Relaxed structures from a DFT study of Ge on Al's site in Al7BN8 (Cm)

They can include metastable forms and reference structures, such as a clean host or a free molecule. Learned potentials proposed many of the starting structures, and made any amorphous part.

A periodic cell (Al41B6GeN48, charge +1), relaxed in r2SCAN:
96
Lattice="9.7657 0 0.0055 4.8829 -9.1373 0.0027 -0.0177 0 -10.5579" pbc="T T T"
Al 4.989 -6.073 -10.552
Al 9.787 -6.086 -10.547
N 12.891 -6.098 -10.53
N 8.01 -3.052 -10.533
Al 9.888 -3.049 -10.535
N 3.125 -0.003 -10.534
Al 5.038 -0.006 -10.539
N 5.488 -7.639 -9.639
Ge 7.372 -7.642 -9.637
N 10.368 -7.593 -9.634
Al 12.247 -7.586 -9.64
Al 2.491 -4.602 -9.641
N 10.377 -4.591 -9.629
N 5.491 -4.549 -9.635
Al 7.366 -4.516 -9.619
N 5.483 -1.553 -9.635
Al 7.368 -1.562 -9.638
Al 2.479 -1.518 -9.635
N 10.37 -1.496 -9.633
Al 4.949 -4.58 -7.854
Al 9.839 -4.554 -7.85
Al 4.953 -1.514 -7.854
Al 9.828 -1.543 -7.853
N 7.929 -7.728 -7.804
Al 4.935 -7.605 -7.833
Al 9.874 -7.619 -7.849
N 12.798 -7.494 -7.801
N 3.036 -4.698 -7.799
N 7.921 -4.436 -7.791
N 7.914 -1.653 -7.797
N 3.03 -1.395 -7.8
N 5.542 -6.095 -6.996
Al 7.375 -6.062 -6.969
N 10.589 -6.087 -7.008
B 12.219 -6.085 -6.989
Al 2.497 -3.052 -6.977
N 5.702 -3.048 -7.014
B 7.332 -3.042 -6.989
N 10.425 -3.045 -6.987
N 0.822 -0.004 -7.022
B 2.436 -0.042 -6.989
N 5.538 -0.001 -6.994
Al 7.379 -0.008 -6.979
N 12.744 -6.094 -5.399
N 7.861 -3.048 -5.396
N 2.978 -0.002 -5.418
Al 4.877 -6.093 -5.275
N 8.021 -6.097 -5.257
N 3.137 -3.048 -5.255
Al 5.014 -3.049 -5.255
Al 9.761 -3.047 -5.272
Al 0.127 -0.006 -5.256
Al 4.88 -0.004 -5.277
N 8.018 -0.003 -5.257
Al 9.9 -6.092 -5.249
Al 12.259 -7.651 -4.366
N 5.498 -7.593 -4.361
Al 7.376 -7.586 -4.376
N 10.377 -7.644 -4.356
N 5.501 -4.599 -4.359
Al 7.381 -4.604 -4.365
Al 2.495 -4.537 -4.367
N 10.379 -4.544 -4.352
Al 2.498 -1.561 -4.369
N 5.497 -1.499 -4.359
Al 7.378 -1.492 -4.364
N 10.384 -1.549 -4.354
Al 4.954 -7.634 -2.586
Al 9.847 -7.604 -2.579
Al 4.961 -4.556 -2.585
Al 9.848 -4.586 -2.575
Al 4.966 -1.541 -2.583
Al 9.844 -1.517 -2.578
N 12.807 -7.747 -2.518
N 7.922 -7.488 -2.519
N 7.925 -4.717 -2.509
N 3.044 -4.444 -2.519
N 3.048 -1.648 -2.516
N 7.926 -1.4 -2.517
B 7.328 -6.105 -1.771
N 5.715 -6.1 -1.74
N 10.433 -6.096 -1.708
Al 12.273 -6.096 -1.705
B 2.458 -3.052 -1.723
N 5.551 -3.051 -1.715
Al 7.388 -3.052 -1.701
N 10.595 -3.05 -1.732
N 0.665 -0.002 -1.714
Al 2.499 -0.005 -1.729
N 5.709 -0.004 -1.74
B 7.342 -0.004 -1.728
N 7.888 -6.093 -0.094
N 2.991 -3.045 -0.122
N 7.863 -0.002 -0.116
Al 4.89 -3.049 -0.002
Al 9.751 -0.024 -0.009

A periodic cell (Al41B6GeN48, charge -1), relaxed in r2SCAN:
96
Lattice="9.7657 0 0.0055 4.8829 -9.1373 0.0027 -0.0177 0 -10.5579" pbc="T T T"
Al 4.888 -9.135 -10.543
Al 9.884 -9.115 -10.511
N 7.991 -9.018 -10.455
N 12.901 -6.089 -10.526
N 8.003 -3.071 -10.519
Al 4.88 -3.048 -10.543
Al 9.877 -3.048 -10.517
N 5.493 -7.626 -9.626
N 10.383 -7.583 -9.619
Al 12.258 -7.581 -9.63
Al 2.488 -4.599 -9.633
Al 7.402 -4.639 -9.617
N 10.371 -4.598 -9.629
N 5.497 -4.549 -9.638
Al 7.371 -1.571 -9.638
N 5.481 -1.539 -9.631
N 10.376 -1.495 -9.62
Al 2.491 -1.444 -9.602
Ge 7.44 -7.356 -9.468
Al 4.973 -4.596 -7.857
Al 9.81 -7.655 -7.832
Al 4.963 -7.633 -7.831
N 12.809 -7.505 -7.787
N 3.041 -4.721 -7.788
Al 9.811 -4.572 -7.85
N 7.918 -1.632 -7.801
Al 9.829 -1.554 -7.839
N 3.044 -1.471 -7.77
Al 4.953 -1.53 -7.842
N 7.911 -4.346 -7.746
N 7.925 -7.977 -7.573
Al 7.414 -6.132 -7.108
N 5.555 -6.112 -7.003
N 10.59 -6.108 -7.012
B 12.222 -6.104 -6.994
Al 2.499 -3.087 -6.961
N 10.426 -3.066 -6.979
N 5.698 -3.05 -7.005
B 7.353 -3.041 -6.992
N 0.807 -0.049 -6.982
N 5.554 -0.026 -6.972
Al 7.387 -0.01 -6.969
B 2.473 -0.094 -6.903
N 12.756 -6.106 -5.392
N 7.866 -3.024 -5.395
Al 4.894 -6.105 -5.29
N 8.011 -6.102 -5.313
Al 9.882 -6.104 -5.263
Al 9.762 -3.057 -5.265
Al 5.007 -3.048 -5.254
N 2.979 -0.077 -5.313
Al 4.876 -0.022 -5.259
N 3.13 -3.061 -5.227
Al 0.123 -0.027 -5.24
N 8.015 -0.011 -5.235
Al 12.261 -7.653 -4.361
N 5.497 -7.605 -4.368
Al 7.381 -7.598 -4.407
N 10.384 -7.648 -4.359
Al 2.5 -4.558 -4.359
N 5.493 -4.6 -4.375
Al 7.375 -4.6 -4.436
N 10.391 -4.561 -4.361
Al 2.488 -1.588 -4.303
N 10.371 -1.57 -4.32
N 5.498 -1.513 -4.33
Al 7.378 -1.499 -4.345
Al 4.958 -7.622 -2.591
Al 9.841 -7.596 -2.585
N 7.928 -7.489 -2.584
N 7.926 -4.643 -2.626
Al 9.84 -4.575 -2.587
Al 4.957 -4.549 -2.596
Al 4.958 -1.531 -2.553
N 12.807 -7.743 -2.515
N 3.044 -4.435 -2.512
N 3.038 -1.634 -2.456
Al 9.837 -1.508 -2.548
N 7.92 -1.389 -2.495
N 5.689 -6.082 -1.785
B 7.362 -6.05 -1.841
N 5.55 -9.123 -1.705
Al 7.39 -9.074 -1.663
N 10.586 -9.129 -1.717
N 10.444 -6.087 -1.725
Al 12.279 -6.088 -1.694
Al 7.392 -3.062 -1.696
B 2.461 -3.024 -1.686
N 5.548 -3.049 -1.708
N 10.591 -3.043 -1.715
B 7.348 -0.002 -1.704
N 7.883 -5.994 -0.412
N 2.991 -3.02 -0.095
N 7.881 0.001 -0.108
Al 5.036 -6.08 -0.003
Al 9.746 -6.09 -0.008

A periodic cell (Al41B6GeN48, atomic moments summing to 0.6 μB), relaxed in r2SCAN:
96
Lattice="9.7657 0 0.0055 4.8829 -9.1373 0.0027 -0.0177 0 -10.5579" pbc="T T T"
Al 5 -6.076 -10.554
Al 9.752 -0.01 -10.55
N 7.991 -9.059 -10.479
Al 9.895 -9.124 -10.518
N 12.893 -6.092 -10.525
N 8.006 -3.058 -10.523
Al 4.874 -3.045 -10.548
Al 9.883 -3.047 -10.523
N 5.481 -7.633 -9.631
N 10.368 -7.58 -9.619
Al 12.251 -7.582 -9.632
Al 2.49 -4.598 -9.635
Al 7.381 -4.576 -9.628
N 10.373 -4.595 -9.626
N 5.492 -4.548 -9.635
Al 7.367 -1.565 -9.637
Al 2.484 -1.472 -9.614
N 5.479 -1.542 -9.63
N 10.372 -1.495 -9.622
Ge 7.399 -7.48 -9.54
Al 4.96 -4.592 -7.854
Al 4.947 -7.622 -7.83
Al 9.852 -7.649 -7.827
N 12.802 -7.504 -7.791
N 3.038 -4.712 -7.79
Al 9.832 -4.562 -7.845
N 7.921 -4.406 -7.773
N 7.918 -1.651 -7.799
Al 4.954 -1.527 -7.843
Al 9.831 -1.547 -7.841
N 3.04 -1.436 -7.78
N 7.941 -7.882 -7.643
N 5.546 -6.107 -6.996
Al 7.392 -6.109 -7.028
N 10.589 -6.1 -7.008
B 12.223 -6.097 -6.989
Al 2.502 -3.07 -6.964
N 5.705 -3.055 -7.009
B 7.346 -3.052 -6.992
N 10.429 -3.055 -6.98
N 0.817 -0.025 -6.998
N 5.554 -0.024 -6.974
Al 7.39 -0.017 -6.969
B 2.463 -0.063 -6.939
N 12.751 -6.102 -5.393
N 7.866 -3.04 -5.396
N 2.98 -0.044 -5.353
Al 4.887 -6.101 -5.278
N 8.017 -6.1 -5.28
Al 9.892 -6.099 -5.253
Al 9.764 -3.052 -5.266
Al 5.014 -3.05 -5.252
Al 4.88 -0.018 -5.261
N 3.138 -3.055 -5.236
Al 0.129 -0.017 -5.245
N 8.021 -0.01 -5.242
Al 12.264 -7.654 -4.36
N 5.5 -7.6 -4.359
Al 7.381 -7.594 -4.384
N 10.384 -7.647 -4.356
N 5.497 -4.6 -4.363
Al 7.379 -4.603 -4.399
N 10.389 -4.553 -4.356
Al 2.501 -4.549 -4.36
Al 7.382 -1.499 -4.352
Al 2.495 -1.576 -4.329
N 10.38 -1.561 -4.332
N 5.501 -1.509 -4.337
Al 4.956 -7.625 -2.585
Al 9.843 -7.601 -2.582
N 7.925 -4.672 -2.572
Al 4.96 -4.553 -2.586
Al 9.844 -4.576 -2.583
Al 4.961 -1.534 -2.562
Al 9.839 -1.512 -2.56
N 12.806 -7.746 -2.512
N 7.926 -7.49 -2.55
N 3.045 -4.438 -2.513
N 3.041 -1.638 -2.477
N 7.923 -1.393 -2.502
N 5.704 -6.089 -1.758
B 7.351 -6.071 -1.795
N 5.547 -9.13 -1.706
Al 7.385 -9.105 -1.685
N 10.586 -9.132 -1.721
N 10.443 -6.09 -1.724
Al 12.279 -6.091 -1.699
Al 7.39 -3.054 -1.697
B 2.46 -3.036 -1.7
N 5.549 -3.049 -1.707
N 10.593 -3.045 -1.721
B 7.344 -0.002 -1.712
N 7.895 -6.023 -0.299
N 2.989 -3.027 -0.101
N 7.871 0.001 -0.106
Al 9.784 -6.083 -0.009

A periodic cell (Al41B6GeN48, charge +1), relaxed in r2SCAN:
96
Lattice="9.7657 0 0.0055 4.8829 -9.1373 0.0027 -0.0177 0 -10.5579" pbc="T T T"
Al 4.999 -6.073 -10.549
N 12.894 -6.098 -10.526
N 8.01 -3.047 -10.531
Al 9.887 -3.048 -10.534
N 3.124 -0.004 -10.537
Al 5.001 -0.007 -10.538
Al 12.228 -7.591 -9.674
N 5.501 -7.64 -9.635
Al 7.409 -7.646 -9.648
N 10.36 -7.591 -9.629
Al 2.484 -4.602 -9.646
N 10.372 -4.594 -9.629
N 5.489 -4.546 -9.631
Al 7.374 -4.536 -9.644
N 5.482 -1.552 -9.633
Al 7.361 -1.562 -9.645
Al 2.489 -1.492 -9.646
N 10.371 -1.495 -9.629
Ge 4.936 -7.607 -7.858
Al 4.946 -4.557 -7.865
Al 9.837 -4.557 -7.853
Al 9.818 -1.564 -7.865
Al 4.951 -1.513 -7.856
N 7.915 -7.742 -7.792
Al 9.838 -7.625 -7.849
N 12.797 -7.508 -7.805
N 3.036 -4.7 -7.791
N 7.916 -4.446 -7.794
N 7.912 -1.659 -7.799
N 3.03 -1.383 -7.793
B 7.376 -9.132 -6.995
N 10.42 -9.136 -6.99
N 5.542 -6.091 -6.992
Al 7.407 -6.088 -6.978
N 10.596 -6.093 -7.007
B 12.212 -6.048 -6.964
N 5.701 -3.052 -7.007
B 7.332 -3.053 -6.986
Al 2.497 -3.038 -6.975
N 10.424 -3.046 -6.985
N 0.806 -0.001 -7.015
Al 7.367 -0.036 -6.968
N 7.857 -9.136 -5.41
N 12.746 -6.089 -5.402
N 7.86 -3.046 -5.398
N 8.015 -6.091 -5.253
N 3.134 -3.046 -5.254
Al 9.759 -3.049 -5.269
Al 4.878 0 -5.272
N 8.014 0.001 -5.254
Al 4.871 -6.086 -5.249
Al 9.894 -6.092 -5.246
Al 5.01 -3.043 -5.249
Al 0.117 -0.004 -5.229
N 5.497 -7.588 -4.36
Al 7.381 -7.581 -4.361
N 10.374 -7.64 -4.353
Al 12.251 -7.649 -4.36
N 5.501 -4.594 -4.36
Al 7.383 -4.599 -4.358
Al 2.491 -4.529 -4.359
N 10.378 -4.545 -4.352
Al 2.498 -1.557 -4.364
N 10.382 -1.55 -4.354
N 5.494 -1.496 -4.355
Al 7.374 -1.492 -4.359
Al 4.958 -7.627 -2.577
Al 9.844 -7.603 -2.571
Al 4.962 -4.554 -2.578
Al 9.844 -4.583 -2.571
Al 4.96 -1.536 -2.575
Al 9.846 -1.513 -2.572
N 12.808 -7.743 -2.519
N 7.925 -7.487 -2.519
N 7.925 -4.699 -2.515
N 3.046 -4.442 -2.519
N 3.042 -1.65 -2.52
N 7.928 -1.395 -2.518
N 5.55 -9.133 -1.71
N 5.711 -6.095 -1.734
B 7.345 -6.093 -1.724
N 10.433 -6.093 -1.707
Al 12.272 -6.091 -1.701
B 2.458 -3.045 -1.721
N 5.55 -3.047 -1.712
Al 7.39 -3.047 -1.699
N 10.595 -3.046 -1.731
Al 2.508 -0.001 -1.707
N 5.712 -0.001 -1.734
B 7.338 -0.004 -1.73
N 7.868 -6.093 -0.118
N 2.985 -3.048 -0.117
N 7.867 -0.004 -0.117
Al 9.769 -6.086 0.004
Al 4.884 -3.046 0
Al 9.758 -0.022 -0.007

A periodic cell (Al41B6GeN48, charge -3), relaxed in r2SCAN:
96
Lattice="9.7657 0 0.0055 4.8829 -9.1373 0.0027 -0.0177 0 -10.5579" pbc="T T T"
Al 9.857 -9.119 -10.538
Al 4.974 -6.091 -10.537
N 12.863 -6.05 -10.538
Al 9.886 -3.024 -10.539
N 3.104 -0.007 -10.515
Al 9.731 0 -10.531
N 10.315 -7.56 -9.655
N 5.469 -4.545 -9.655
Al 7.355 -4.536 -9.707
Al 7.373 -1.553 -9.708
N 5.494 -1.536 -9.674
Al 7.395 -7.652 -9.593
N 5.516 -7.621 -9.643
Al 12.184 -7.517 -9.645
Al 2.468 -4.562 -9.64
N 10.354 -4.571 -9.626
Al 2.498 -1.493 -9.609
N 10.383 -1.493 -9.616
Ge 4.755 -7.921 -7.885
Al 4.907 -4.634 -7.875
N 7.868 -4.506 -7.871
N 7.84 -1.747 -7.868
Al 5.014 -1.526 -7.871
N 7.981 -7.755 -7.765
Al 9.891 -7.601 -7.837
N 12.534 -7.253 -7.808
N 2.99 -4.627 -7.801
Al 9.769 -4.492 -7.847
N 3.117 -1.408 -7.791
Al 9.763 -1.422 -7.839
Al 12.38 -9.116 -7.061
N 5.471 -6.225 -7.053
N 5.656 -3.103 -7.052
B 7.307 -3.075 -7.084
Al 7.354 -6.131 -6.986
N 10.497 -6.003 -6.989
B 12.11 -5.996 -7.041
Al 2.468 -2.995 -6.966
N 10.382 -2.984 -6.977
N 5.611 -0.004 -7.009
N 1.067 -0.081 -6.906
B 2.583 -0.026 -6.93
N 7.825 -3.067 -5.601
N 12.746 -6.066 -5.371
N 7.984 -9.13 -5.337
Al 4.876 -6.108 -5.287
Al 5.034 -3.054 -5.272
Al 4.98 -0.01 -5.272
N 8.05 -0.024 -5.262
N 7.983 -6.061 -5.238
Al 9.859 -6.067 -5.239
N 3.143 -3.031 -5.248
Al 9.7 -3.026 -5.217
Al 0.171 -0.006 -5.246
N 10.396 -7.618 -4.355
Al 12.279 -7.644 -4.376
N 5.51 -4.604 -4.377
Al 2.499 -4.526 -4.357
N 10.394 -4.546 -4.359
N 5.551 -1.519 -4.36
N 5.508 -7.591 -4.34
Al 7.397 -7.574 -4.346
Al 7.433 -4.481 -4.303
Al 7.469 -1.616 -4.308
Al 2.533 -1.539 -4.342
N 10.429 -1.523 -4.337
Al 4.933 -7.653 -2.566
Al 9.825 -7.563 -2.575
Al 5 -4.567 -2.588
Al 9.726 -4.475 -2.611
Al 9.735 -1.583 -2.598
Al 5.013 -1.516 -2.581
N 12.787 -7.654 -2.518
N 7.914 -7.559 -2.503
N 3.071 -4.41 -2.518
N 3.081 -1.651 -2.501
N 7.847 -4.91 -2.431
N 7.856 -1.16 -2.421
Al 7.48 -3.036 -1.911
N 10.557 -9.075 -1.722
B 12.206 -9.042 -1.699
B 7.322 -6.163 -1.694
N 5.671 -6.137 -1.717
N 10.4 -6.022 -1.734
Al 12.244 -6.025 -1.717
B 2.486 -3.032 -1.717
N 5.591 -3.045 -1.74
N 10.649 -3.034 -1.702
N 0.633 -0.041 -1.711
Al 2.478 -0.04 -1.69
N 12.732 -9.061 -0.075
N 7.854 -6.128 -0.09
N 3.016 -3.03 -0.105
N 8.03 -3.044 -0.066
Al 9.741 -6.056 -0.015
Al 4.913 -3.04 -0.03

A periodic cell (Al41B6GeN48, charge -2, atomic moments summing to 0.4 μB), relaxed in r2SCAN:
96
Lattice="9.7657 0 0.0055 4.8829 -9.1373 0.0027 -0.0177 0 -10.5579" pbc="T T T"
Al 9.869 -9.126 -10.539
Al 14.615 -9.133 -10.519
Al 4.987 -6.081 -10.541
N 12.876 -6.058 -10.542
Al 9.888 -3.029 -10.527
N 3.115 -0.003 -10.522
N 5.527 -7.612 -9.657
N 10.327 -7.567 -9.656
Al 12.198 -7.53 -9.652
Al 7.356 -4.535 -9.673
Al 7.375 -1.555 -9.672
N 5.496 -1.539 -9.662
Al 7.403 -7.645 -9.607
Al 2.471 -4.572 -9.641
N 10.356 -4.578 -9.625
N 5.472 -4.539 -9.648
Al 2.497 -1.487 -9.614
N 10.383 -1.494 -9.62
Ge 4.753 -7.914 -7.908
Al 4.907 -4.633 -7.87
Al 5.01 -1.526 -7.862
N 7.978 -7.757 -7.776
Al 9.888 -7.602 -7.841
N 12.554 -7.253 -7.803
N 2.992 -4.624 -7.801
N 7.868 -4.497 -7.833
Al 9.774 -4.5 -7.847
N 7.841 -1.759 -7.824
N 3.112 -1.405 -7.792
Al 9.761 -1.417 -7.845
Al 12.373 -9.107 -7.069
N 5.469 -6.226 -7.053
Al 7.348 -6.146 -6.995
N 10.501 -6.007 -6.992
B 12.116 -5.995 -7.035
N 5.663 -3.103 -7.029
B 7.303 -3.077 -7.043
Al 2.468 -2.994 -6.975
N 10.382 -2.984 -6.99
N 5.607 -0.001 -7.008
N 1.049 -0.076 -6.911
B 2.571 -0.026 -6.944
N 7.838 -3.063 -5.502
N 12.736 -6.057 -5.379
N 7.97 -9.134 -5.343
N 12.935 -9.136 -5.274
Al 4.865 -6.114 -5.294
N 7.983 -6.083 -5.25
Al 5.013 -3.051 -5.266
Al 4.964 -0.001 -5.279
Al 9.86 -6.072 -5.246
N 3.13 -3.03 -5.249
Al 9.73 -3.028 -5.247
Al 0.172 -0.001 -5.248
Al 7.396 -7.586 -4.35
N 10.396 -7.618 -4.356
Al 12.277 -7.63 -4.383
N 5.498 -4.606 -4.378
Al 2.49 -4.524 -4.361
N 10.379 -4.54 -4.355
N 5.54 -1.512 -4.362
Al 7.435 -1.538 -4.357
N 5.509 -7.589 -4.341
Al 7.398 -4.554 -4.344
Al 2.522 -1.539 -4.348
N 10.409 -1.532 -4.334
Al 4.943 -7.639 -2.568
Al 9.834 -7.578 -2.578
Al 4.976 -4.561 -2.591
Al 9.778 -4.512 -2.594
Al 4.988 -1.52 -2.586
Al 9.786 -1.547 -2.579
N 12.796 -7.688 -2.525
N 7.92 -7.525 -2.506
N 7.874 -4.821 -2.472
N 3.055 -4.416 -2.519
N 3.064 -1.646 -2.506
N 7.883 -1.25 -2.469
Al 7.442 -3.036 -1.811
N 10.569 -9.101 -1.733
B 12.214 -9.087 -1.71
N 5.685 -6.109 -1.729
B 7.331 -6.122 -1.706
Al 12.255 -6.05 -1.716
N 10.411 -6.045 -1.729
B 2.478 -3.033 -1.713
N 5.575 -3.043 -1.736
N 10.625 -3.035 -1.707
N 0.642 -0.02 -1.704
Al 2.487 -0.018 -1.689
N 12.732 -9.089 -0.103
N 7.862 -6.103 -0.107
N 3.006 -3.031 -0.112
Al 9.751 -6.063 -0.01
Al 4.903 -3.037 -0.018
N 8.029 -3.045 -0.028

A periodic cell (Al41B6GeN48, atomic moments summing to 0.6 μB), relaxed in r2SCAN:
96
Lattice="9.7657 0 0.0055 4.8829 -9.1373 0.0027 -0.0177 0 -10.5579" pbc="T T T"
Al 4.998 -6.069 -10.548
N 12.889 -6.085 -10.533
N 8.007 -3.047 -10.536
Al 9.885 -3.042 -10.526
N 3.126 -0.003 -10.53
Al 4.999 -0.004 -10.538
Al 9.731 -0.006 -10.524
N 5.524 -7.612 -9.657
Al 12.219 -7.571 -9.662
Al 7.409 -7.642 -9.635
N 10.348 -7.585 -9.637
Al 2.472 -4.594 -9.641
N 10.358 -4.591 -9.626
N 5.475 -4.539 -9.633
Al 7.358 -4.535 -9.643
Al 7.366 -1.559 -9.64
Al 2.488 -1.489 -9.631
N 5.486 -1.548 -9.637
N 10.376 -1.5 -9.626
Ge 4.83 -7.773 -7.902
Al 4.92 -4.605 -7.861
Al 4.971 -1.523 -7.85
Al 9.781 -1.483 -7.86
N 7.939 -7.754 -7.789
Al 9.85 -7.619 -7.843
N 12.666 -7.361 -7.781
N 3.008 -4.664 -7.794
N 7.885 -4.474 -7.795
Al 9.803 -4.532 -7.849
N 7.867 -1.721 -7.784
N 3.062 -1.395 -7.791
N 5.489 -6.185 -7.033
Al 7.362 -6.129 -6.988
N 10.542 -6.054 -7
B 12.162 -6.029 -6.991
N 5.68 -3.085 -7.009
B 7.31 -3.072 -6.999
Al 2.477 -3.019 -6.978
N 10.397 -3.011 -6.997
B 2.521 -0.011 -6.974
N 5.565 -0.003 -6.997
Al 7.416 -0.003 -7.02
N 0.925 -0.036 -6.95
N 12.729 -6.073 -5.389
N 7.852 -3.058 -5.393
N 3.019 -0.001 -5.376
N 12.913 -9.13 -5.269
Al 4.858 -6.11 -5.277
N 7.991 -6.098 -5.257
Al 4.997 -3.051 -5.255
N 3.121 -3.041 -5.251
Al 9.751 -3.039 -5.274
Al 4.907 -0.002 -5.275
Al 9.87 -6.084 -5.247
Al 0.139 -0.008 -5.229
Al 7.382 -7.589 -4.356
N 10.38 -7.632 -4.354
Al 12.258 -7.638 -4.374
N 5.486 -4.607 -4.371
Al 7.369 -4.605 -4.365
Al 2.482 -4.53 -4.361
N 10.366 -4.537 -4.351
Al 2.501 -1.551 -4.357
N 5.505 -1.505 -4.357
Al 7.385 -1.493 -4.377
N 5.497 -7.592 -4.346
N 10.383 -1.552 -4.335
Al 4.95 -7.627 -2.568
Al 9.837 -7.602 -2.575
Al 4.953 -4.557 -2.587
Al 9.834 -4.575 -2.574
Al 4.955 -1.532 -2.58
Al 9.837 -1.509 -2.561
N 12.798 -7.74 -2.523
N 7.919 -7.489 -2.511
N 7.916 -4.697 -2.519
N 3.037 -4.437 -2.518
N 3.037 -1.647 -2.513
N 7.919 -1.394 -2.524
N 5.537 -9.133 -1.692
N 10.587 -9.135 -1.737
N 5.705 -6.088 -1.738
B 7.34 -6.089 -1.716
N 10.426 -6.088 -1.713
Al 12.266 -6.088 -1.705
B 2.455 -3.044 -1.712
N 5.542 -3.047 -1.719
Al 7.383 -3.044 -1.703
N 10.588 -3.045 -1.726
Al 2.497 0 -1.692
B 7.335 0 -1.723
N 12.735 -9.131 -0.124
N 7.87 -6.086 -0.119
N 2.984 -3.044 -0.116
Al 9.764 -6.082 0.002
Al 4.882 -3.041 0

A periodic cell (Al41B6GeN48, charge +1), relaxed in r2SCAN:
96
Lattice="9.7657 0 0.0055 4.8829 -9.1373 0.0027 -0.0177 0 -10.5579" pbc="T T T"
Al 5.001 -6.09 -10.538
N 12.889 -6.089 -10.533
N 8.008 -3.053 -10.536
Al 9.885 -3.053 -10.537
N 3.114 -0.002 -10.537
Ge 4.994 -0.001 -10.54
N 5.478 -7.644 -9.637
Al 7.346 -7.628 -9.63
N 10.377 -7.592 -9.637
Al 12.289 -7.58 -9.636
Al 2.483 -4.606 -9.64
N 10.368 -4.602 -9.631
N 5.486 -4.54 -9.635
Al 7.367 -4.536 -9.638
N 5.497 -1.55 -9.639
Al 7.408 -1.563 -9.638
Al 2.465 -1.515 -9.633
N 10.362 -1.498 -9.634
Al 4.947 -4.585 -7.854
Al 9.83 -4.557 -7.85
N 7.916 -7.742 -7.806
Al 4.951 -7.604 -7.849
Al 9.825 -7.626 -7.831
N 12.798 -7.493 -7.796
N 3.032 -4.702 -7.8
N 7.916 -4.441 -7.798
N 7.916 -1.651 -7.799
Al 4.941 -1.515 -7.834
Al 9.834 -1.537 -7.847
N 3.032 -1.4 -7.808
N 5.54 -6.093 -6.993
Al 7.378 -6.088 -6.979
N 10.584 -6.097 -7.018
B 12.215 -6.093 -6.992
Al 2.496 -3.054 -6.981
N 5.701 -3.046 -7.022
B 7.333 -3.049 -6.997
N 10.423 -3.049 -6.991
N 0.819 -0.002 -7.018
B 2.444 -0.002 -7.001
N 5.536 -0.002 -6.998
Al 7.378 -0.003 -6.98
N 12.74 -6.095 -5.397
N 7.858 -3.047 -5.402
N 2.975 -0.002 -5.409
Al 4.875 -6.094 -5.278
N 8.019 -6.095 -5.257
Al 9.897 -6.092 -5.255
N 3.137 -3.047 -5.259
Al 5.014 -3.05 -5.258
Al 9.758 -3.049 -5.276
Al 0.127 -0.003 -5.259
Al 4.873 -0.003 -5.279
N 8.016 -0.003 -5.259
Al 12.266 -7.652 -4.365
N 5.493 -7.591 -4.357
Al 7.372 -7.583 -4.375
N 10.383 -7.647 -4.357
N 5.498 -4.597 -4.361
Al 7.379 -4.604 -4.368
Al 2.496 -4.537 -4.37
N 10.381 -4.546 -4.358
Al 2.489 -1.559 -4.378
N 10.376 -1.551 -4.355
N 5.5 -1.496 -4.36
Al 7.383 -1.492 -4.367
Al 4.96 -7.627 -2.581
Al 9.827 -7.58 -2.598
Al 4.961 -4.562 -2.586
Al 9.843 -4.581 -2.582
Al 4.947 -1.562 -2.6
Al 9.844 -1.516 -2.578
N 12.804 -7.75 -2.509
N 7.921 -7.49 -2.522
N 7.924 -4.701 -2.518
N 3.042 -4.441 -2.52
N 3.04 -1.651 -2.525
N 7.924 -1.394 -2.514
N 5.709 -6.093 -1.735
B 7.335 -6.091 -1.724
N 10.429 -6.097 -1.712
Al 12.271 -6.091 -1.702
B 2.454 -3.051 -1.726
Al 7.39 -3.051 -1.704
N 10.594 -3.05 -1.733
N 5.548 -3.047 -1.715
N 0.665 -0.003 -1.714
Al 2.496 -0.001 -1.735
N 5.705 -0.001 -1.737
B 7.376 -0.002 -1.711
N 7.865 -6.098 -0.117
N 2.984 -3.045 -0.119
N 7.867 -0.003 -0.124
Al 9.757 -6.07 -0.009
Al 4.877 -3.072 -0.014
Al 0.003 -0.002 -0.005
